Relaxed structures: Zn0.1875Cd0.8125Se/Cd0.5Mg0.5Se0.625Te0.375 on GaSb(001)

Each layer is strained to the substrate's lattice, and an alloy is one quasirandom cell.

Bulk Cd0.5Mg0.5Se0.625Te0.375, strained in its (001) plane (8 Cd, 8 Mg, 10 Se and 6 Te atoms), relaxed in r2SCAN+rVV10:
32
Lattice="8.6394 0 0 0 8.6394 0 0 0 12.6094" pbc="T T T"
Mg 4.208 4.32 0.612
Cd 4.322 8.632 0.726
Cd 0.078 4.341 0.87
Cd 0.005 8.626 0.967
Se 2.289 4.32 2.324
Te 6.356 4.367 2.352
Se 2.246 8.633 2.365
Se 6.404 8.61 2.401
Cd 2.275 2.158 3.879
Cd 2.281 6.477 3.901
Cd 6.372 2.105 3.985
Mg 6.333 6.594 3.973
Te 8.629 6.45 5.506
Se 4.283 2.13 5.619
Te 0.04 2.152 5.565
Se 4.343 6.515 5.582
Mg 4.222 4.326 6.963
Mg 4.319 8.637 7.068
Mg 0.12 4.324 7.243
Cd 0.001 8.597 7.305
Se 2.257 4.382 8.642
Te 6.406 4.32 8.666
Se 2.291 8.594 8.659
Se 6.351 8.619 8.697
Cd 2.262 2.159 10.148
Mg 2.303 6.502 10.146
Mg 6.336 2.046 10.218
Mg 6.336 6.573 10.265
Te 0.037 6.521 11.734
Te 8.626 2.129 11.775
Se 4.338 2.171 11.81
Se 4.28 6.462 11.783

A superlattice of the two layers (34 Cd, 10 Mg, 39 Se, 9 Te and 4 Zn atoms), relaxed in r2SCAN:
96
Lattice="8.6394 0 0 0 8.6394 0 0 0 36.6317" pbc="T T T"
Cd 4.334 4.326 0.699
Cd 4.315 8.633 0.736
Cd 0.002 4.329 0.753
Zn 0.032 8.619 0.785
Se 6.604 8.636 2.146
Se 2.176 4.324 2.244
Se 2.06 8.631 2.177
Se 6.479 4.32 2.255
Cd 2.097 2.141 3.731
Cd 6.558 2.128 3.73
Cd 2.098 6.495 3.746
Cd 6.557 6.508 3.734
Se 4.327 2.153 5.15
Se 4.329 6.485 5.158
Se 0.007 2.161 5.366
Se 0.004 6.476 5.372
Zn 0.006 0 6.64
Cd 4.323 0.001 6.659
Zn 0.004 4.317 6.657
Cd 4.324 4.316 6.663
Se 2.042 0 8.016
Se 6.604 0 8.013
Se 2.037 4.319 8.05
Se 6.609 4.319 8.047
Cd 2.083 2.141 9.561
Cd 6.554 2.143 9.556
Cd 2.084 6.497 9.561
Cd 6.554 6.496 9.556
Se 4.321 2.162 10.979
Se 4.321 6.477 10.982
Se 8.635 2.046 11.186
Se 8.635 6.592 11.186
Cd 4.327 0.001 12.508
Cd 4.316 4.318 12.512
Zn 8.624 0 12.564
Cd 8.637 4.319 12.559
Se 2.056 0.004 13.909
Se 6.575 0.001 13.95
Se 2.169 4.316 14.053
Se 6.464 4.317 14.05
Cd 2.118 2.107 15.51
Cd 6.509 2.131 15.532
Cd 2.124 6.532 15.496
Cd 6.506 6.507 15.526
Se 4.304 2.162 17.012
Se 4.302 6.469 17.006
Se 0.004 2.131 17.092
Se 0.009 6.51 17.075
Mg 4.203 4.315 18.392
Cd 4.335 8.634 18.529
Cd 0.064 4.326 18.59
Cd 8.618 8.634 18.672
Se 2.263 4.319 20.057
Te 6.362 4.371 20.092
Se 2.206 8.636 20.092
Se 6.425 8.613 20.164
Cd 2.256 2.157 21.609
Cd 2.257 6.48 21.621
Cd 6.376 2.115 21.728
Mg 6.33 6.593 21.709
Te 8.617 6.449 23.234
Se 4.273 2.129 23.337
Te 0.037 2.166 23.305
Se 4.331 6.519 23.288
Mg 4.231 4.334 24.655
Mg 4.313 8.632 24.772
Mg 0.121 4.336 24.966
Cd 8.637 8.599 25.019
Se 2.27 4.378 26.322
Te 6.401 4.32 26.355
Se 2.296 8.585 26.353
Se 6.339 8.627 26.391
Cd 2.266 2.158 27.823
Mg 2.316 6.484 27.811
Mg 6.328 2.051 27.903
Mg 6.333 6.575 27.928
Te 8.623 2.129 29.431
Se 4.284 6.446 29.442
Te 0.041 6.517 29.37
Se 4.337 2.185 29.485
Mg 4.221 4.325 30.9
Cd 4.313 8.625 30.973
Cd 0.076 4.346 31.122
Cd 0.014 8.616 31.213
Se 2.28 4.325 32.58
Te 6.374 4.379 32.628
Se 2.247 8.632 32.62
Se 6.404 8.594 32.622
Cd 2.273 2.167 34.13
Cd 6.386 2.082 34.206
Cd 2.271 6.472 34.158
Mg 6.343 6.616 34.224
Te 0.032 2.044 35.806
Se 4.305 2.149 35.823
Se 4.352 6.493 35.795
Te 8.626 6.589 35.77
